Relaxed structures: Im-3m V(110) on Ia-3 Lu2O3(110)

12 cells of V(110) on 1 of Lu2O3(110), with [001] along [1-1-1]; the film is strained by −0.8% and −0.8% in the plane and +1.1% along its normal. The learned potential PET-MAD placed the film on the substrate, for up to three pairs of terminations. DFT then relaxed up to 6 Å on each side of the interface, with the rest of the substrate held and the rest of the film rigid, and the same atoms of each slab alone.

The interface (Lu40O60V72), relaxed in r2SCAN+rVV10:
172
Lattice="8.8676 0 0 -2.9559 8.3605 0 0 0 43.2" pbc="T T F"
O 4.967 0.748 6.878
O 5.231 7.742 6.88
Lu 1.667 4.94 6.951
O 3.803 4.956 6.956
O -0.438 5.33 7.046
Lu 4.214 2.812 7.144
O 1.951 2.932 7.22
Lu -1.708 7.018 7.164
Lu 7.052 1.133 7.324
O 6.278 3.157 7.271
Lu 4.241 6.384 8.457
O -0.742 8.266 8.488
O 1.949 6.173 8.618
Lu -1.437 4.136 8.709
O -0.464 2.188 8.773
Lu 1.444 8.334 8.792
O 6.373 6.112 8.886
O 6.568 0.085 9.149
Lu 1.635 1.945 9.09
O 3.904 2.103 9.133
O 6.369 3.146 10.499
O 3.954 5.439 10.471
Lu -1.287 7.152 10.451
O -0.446 5.077 10.592
Lu 7.564 1.327 10.662
Lu 1.678 5.506 10.684
O 0.82 0.745 10.848
O 1.973 3.367 10.752
O 0.807 7.6 10.835
Lu 4.249 3.291 10.9
O 3.788 8.356 12.173
Lu 7.194 4.319 12.253
O -2.252 6.504 12.258
O 3.659 1.77 12.408
Lu 1.478 2.09 12.493
Lu 4.434 6.27 12.493
O -0.704 2.41 12.578
O 2.252 6.037 12.728
Lu 1.674 8.222 12.733
O 5.079 4.185 12.813
Lu 7.586 0.906 14.063
O 2.123 3.41 14.139
O -0.832 4.946 14.147
O 0.971 0.819 14.224
Lu 4.238 2.858 14.303
Lu -1.674 7.038 14.303
O 0.449 7.459 14.382
O 5.463 1.048 14.467
Lu 1.282 5.364 14.543
O 4.941 7.134 14.459
O 5.208 4.094 15.793
O 7.896 2.046 15.878
Lu 1.282 2.229 15.873
O 2.507 6.411 16.028
Lu 4.434 0 16.113
Lu -1.478 4.18 16.113
O 3.405 1.95 16.198
O -1.985 6.315 16.348
O 0.703 4.267 16.433
Lu 4.63 6.132 16.353
Lu 4.63 2.997 17.683
O 5.463 0.901 17.844
O 0.971 1.226 17.767
O 0.449 7.312 17.759
Lu 7.586 1.322 17.923
Lu 1.674 5.503 17.923
O 4.941 7.541 18.002
O 6.744 3.414 18.079
O 3.788 4.951 18.087
Lu -1.674 7.454 18.163
O 0.822 4.177 19.433
Lu 4.248 0.148 19.467
O 3.659 2.324 19.503
O 6.599 5.945 19.627
Lu 1.478 2.099 19.74
Lu 4.423 6.263 19.75
O 2.247 6.586 19.837
O 8.164 1.823 20.008
Lu -1.287 4.029 19.965
O -0.835 8.354 19.98
O 5.102 0.773 21.336
Lu 1.683 5.078 21.356
O 3.923 4.986 21.454
Lu -1.643 7.112 21.452
O 5.119 7.508 21.528
Lu 4.261 2.857 21.572
O 6.403 3.274 21.643
O 1.991 2.966 21.698
O -0.484 5.3 21.7
Lu 7.185 1.147 21.895
O 2.192 0.065 22.758
O 2.011 6.181 23.187
Lu 4.16 6.349 23.184
Lu 1.324 8.235 23.155
Lu -1.362 4.157 23.293
O -0.509 2.192 23.413
O 6.445 0.018 23.607
Lu 1.686 1.921 23.556
O 3.998 2.057 23.563
O 6.17 5.563 24.357
V 1.791 6.053 25.346
V 4.492 2.048 25.409
V 7.848 1.985 25.459
V 3.392 8.267 25.523
V 6.129 3.953 25.844
V -1.203 6.065 25.774
V 3.203 4.151 25.887
V 4.808 6.116 25.886
V 0.257 4.099 25.968
V 0.35 8.165 26.024
V -2.542 8.266 26.004
V 1.782 1.99 26.311
V 6.199 1.915 27.692
V 0.313 6.125 27.849
V 3.249 6.167 27.84
V 1.823 8.227 27.823
V 4.742 8.228 27.849
V -1.228 4.015 27.913
V 4.702 4.049 27.884
V 6.199 6.094 27.926
V 0.225 1.937 28.009
V 3.33 1.954 27.991
V 1.767 4.11 27.984
V -1.167 8.166 28.023
V 3.247 8.237 29.896
V 7.663 1.927 29.972
V 4.733 1.963 29.973
V 6.199 4.011 29.963
V 0.26 4.054 30.009
V 3.258 4.065 30.002
V -1.203 6.121 30.022
V 1.79 6.136 29.962
V 4.712 6.131 30.02
V 0.321 8.199 30.031
V 1.77 1.948 30.111
V -2.685 8.196 30.06
V 0.286 1.947 32.142
V 3.242 1.947 32.142
V 6.198 1.947 32.142
V -1.192 4.037 32.142
V 1.764 4.037 32.142
V 4.72 4.037 32.142
V 0.286 6.128 32.142
V 3.242 6.128 32.142
V 6.198 6.128 32.142
V -1.192 8.218 32.142
V 1.764 8.218 32.142
V 4.72 8.218 32.142
V 1.759 1.944 34.293
V 4.715 1.944 34.293
V 7.671 1.944 34.293
V 0.281 4.034 34.293
V 3.237 4.034 34.293
V 6.193 4.034 34.293
V -1.197 6.124 34.293
V 1.759 6.124 34.293
V 4.715 6.124 34.293
V -2.675 8.214 34.293
V 0.281 8.214 34.293
V 3.237 8.214 34.293
V 0.275 1.94 36.284
V 3.231 1.94 36.284
V 6.187 1.94 36.284
V -1.203 4.031 36.284
V 1.753 4.031 36.284
V 4.709 4.031 36.284
V 0.275 6.121 36.284
V 3.231 6.121 36.284
V 6.187 6.121 36.284
V -1.203 8.211 36.284
V 1.753 8.211 36.284
V 4.709 8.211 36.284

The strained slab of Im-3m V(110) alone (V72), relaxed in r2SCAN+rVV10:
72
Lattice="8.8676 0 0 -2.9559 8.3605 0 0 0 24" pbc="T T F"
V 1.753 1.947 6.777
V 4.709 1.947 6.777
V 7.664 1.947 6.777
V 0.275 4.037 6.777
V 3.231 4.037 6.777
V 6.186 4.037 6.777
V -1.203 6.127 6.777
V 1.753 6.127 6.777
V 4.709 6.127 6.777
V -2.681 8.217 6.777
V 0.275 8.217 6.777
V 3.231 8.217 6.777
V 0.276 1.947 8.806
V 3.232 1.947 8.806
V 6.188 1.947 8.806
V -1.202 4.037 8.806
V 1.754 4.037 8.806
V 4.709 4.037 8.806
V 0.276 6.128 8.806
V 3.232 6.128 8.806
V 6.188 6.128 8.806
V -1.202 8.218 8.806
V 1.754 8.218 8.806
V 4.709 8.218 8.806
V 1.754 1.948 10.894
V 4.71 1.948 10.894
V 7.666 1.948 10.894
V 0.276 4.038 10.894
V 3.232 4.038 10.894
V 6.188 4.038 10.894
V -1.201 6.128 10.894
V 1.754 6.128 10.894
V 4.71 6.128 10.894
V -2.679 8.218 10.894
V 0.276 8.218 10.894
V 3.232 8.218 10.894
V 0.276 1.947 13.053
V 3.232 1.947 13.053
V 6.188 1.947 13.053
V -1.202 4.037 13.053
V 1.754 4.037 13.053
V 4.71 4.037 13.053
V 0.276 6.128 13.053
V 3.232 6.128 13.053
V 6.188 6.128 13.053
V -1.202 8.218 13.053
V 1.754 8.218 13.053
V 4.71 8.218 13.053
V 1.75 1.944 15.204
V 4.705 1.944 15.204
V 7.661 1.944 15.204
V 0.271 4.034 15.204
V 3.227 4.034 15.204
V 6.183 4.034 15.204
V -1.206 6.124 15.204
V 1.75 6.124 15.204
V 4.705 6.124 15.204
V -2.684 8.214 15.204
V 0.272 8.214 15.204
V 3.227 8.214 15.204
V 0.265 1.94 17.195
V 3.221 1.94 17.195
V 6.177 1.94 17.195
V -1.213 4.031 17.195
V 1.743 4.031 17.195
V 4.699 4.031 17.195
V 0.265 6.121 17.195
V 3.221 6.121 17.195
V 6.177 6.121 17.195
V -1.213 8.211 17.195
V 1.743 8.211 17.195
V 4.699 8.211 17.195

The interface (Lu40O60V72), relaxed in r2SCAN+rVV10:
172
Lattice="8.8676 0 0 -2.9559 8.3605 0 0 0 43.2" pbc="T T F"
O 0.826 4.126 6.907
O 3.718 2.289 6.991
Lu 4.181 0.213 7.138
O 6.438 5.718 7.13
O 2.374 6.754 7.148
Lu 1.488 2.146 7.312
Lu 4.46 6.322 7.348
O 2.187 0.006 7.531
O 8.203 1.874 7.499
Lu -1.201 4.028 7.49
Lu 1.667 5.172 8.58
O 5.077 0.771 8.919
O 3.911 5.049 8.89
Lu -1.661 7.018 8.909
O 5.08 7.588 8.861
Lu 4.254 2.891 8.994
O -0.438 5.22 9.146
O 1.996 2.998 9.189
O 6.369 3.281 9.157
Lu 7.225 1.225 9.254
O -0.718 8.261 10.509
O 1.968 6.208 10.587
Lu 4.228 6.411 10.636
O -0.435 2.232 10.782
Lu -1.466 4.191 10.853
O 6.359 6.129 10.929
Lu 1.472 8.357 10.868
Lu 1.685 1.959 11.081
O 3.935 2.155 11.088
O 6.63 0.071 11.193
Lu -1.282 7.177 12.439
O 6.361 3.132 12.515
O 3.927 5.407 12.523
O -0.449 5.082 12.6
Lu 7.586 1.322 12.679
Lu 1.674 5.503 12.679
O 0.832 0.77 12.843
O 1.985 3.361 12.758
O 0.832 7.595 12.835
Lu 4.238 3.274 12.919
Lu 7.194 4.319 14.249
O 3.788 8.356 14.17
O -2.252 6.504 14.255
O 3.659 1.77 14.405
Lu 1.478 2.09 14.489
Lu 4.434 6.27 14.489
O -0.704 2.41 14.574
O 2.252 6.037 14.724
Lu 1.674 8.222 14.729
O 5.079 4.185 14.809
Lu 7.586 0.906 16.059
O 2.123 3.41 16.136
O -0.832 4.946 16.144
O 0.971 0.819 16.221
Lu 4.238 2.858 16.299
Lu -1.674 7.038 16.299
O 0.449 7.459 16.378
O 5.463 1.048 16.463
Lu 1.282 5.364 16.54
O 4.941 7.134 16.456
O 5.208 4.094 17.79
O 7.896 2.046 17.875
Lu 1.282 2.229 17.87
O 2.507 6.411 18.025
Lu 4.434 0 18.11
Lu -1.478 4.18 18.11
O 3.405 1.95 18.195
Lu 4.63 6.132 18.35
O -1.985 6.315 18.345
O 0.703 4.267 18.43
O 0.959 1.193 19.736
Lu 4.641 2.991 19.684
O 5.461 0.891 19.84
O 0.439 7.309 19.753
Lu 7.575 1.312 19.878
Lu 1.691 5.512 19.883
O 4.947 7.512 20.045
O 6.747 3.433 20.104
O 3.795 4.927 20.089
Lu -1.692 7.434 20.163
O 0.787 4.207 21.366
Lu 4.212 0.106 21.485
O 3.641 2.276 21.473
Lu 1.463 2.087 21.683
O 6.634 5.929 21.704
O 2.325 6.606 21.719
Lu 4.458 6.197 21.809
O 8.166 1.922 21.867
O 2.084 0.009 22.04
Lu -1.268 4.051 22.064
Lu 1.718 5.123 23.139
O 5.03 0.667 23.414
Lu 7.109 1.08 23.441
O 5.029 7.549 23.401
Lu -1.68 7.071 23.524
Lu 4.118 2.708 23.583
O 1.921 3.008 23.576
O 3.939 4.914 23.598
O -0.341 5.269 23.752
O 6.41 3.254 23.92
V 5.412 4.623 25.439
V 1.934 8.342 25.381
V 1.554 3.058 25.455
V -0.898 4.11 25.453
V 4.567 7.423 25.506
V 0.56 6.098 25.648
V 3.095 5.331 25.655
V 2.496 0.37 25.944
V 6.421 2.148 25.888
V 0.025 1.147 25.988
V -2.048 6.625 26.235
V 3.847 2.541 26.292
V 1.074 4.666 27.718
V 2.518 6.768 27.697
V 6.922 0.498 27.808
V -0.427 2.598 27.812
V 5.991 3.315 27.835
V 4.899 6.046 27.791
V 4.549 1.127 27.927
V 1.982 1.849 27.934
V 3.48 4.071 27.925
V -1.348 5.293 27.859
V 0.1 7.412 27.878
V -2.458 8.156 28.003
V -0.909 3.976 29.9
V 3.019 5.374 29.914
V 0.572 6.053 29.932
V 2.04 8.139 29.934
V 2.541 0.466 30.03
V 0.046 1.178 29.997
V 6.457 1.869 29.974
V 3.996 2.594 30.037
V 1.521 3.293 29.967
V 5.478 4.666 29.967
V -1.939 6.719 30.031
V 4.455 7.454 29.951
V 6.951 0.483 32.078
V 4.488 1.18 32.078
V 2.025 1.877 32.078
V -0.438 2.573 32.078
V 5.966 3.27 32.078
V 3.503 3.967 32.078
V 1.04 4.663 32.078
V -1.424 5.36 32.078
V 4.981 6.057 32.078
V 2.518 6.754 32.078
V 0.054 7.45 32.078
V -2.409 8.147 32.078
V 2.516 0.478 34.228
V 0.053 1.174 34.228
V 6.457 1.871 34.228
V 3.994 2.568 34.228
V 1.531 3.264 34.228
V -0.932 3.961 34.228
V 5.472 4.658 34.228
V 3.009 5.355 34.228
V 0.546 6.051 34.228
V -1.918 6.748 34.228
V 4.487 7.445 34.228
V 2.024 8.142 34.228
V 6.949 0.471 36.22
V 4.485 1.167 36.22
V 2.022 1.864 36.22
V -0.441 2.561 36.22
V 5.963 3.257 36.22
V 3.5 3.954 36.22
V 1.037 4.651 36.22
V -1.426 5.348 36.22
V 4.978 6.044 36.22
V 2.515 6.741 36.22
V 0.052 7.438 36.22
V -2.412 8.134 36.22
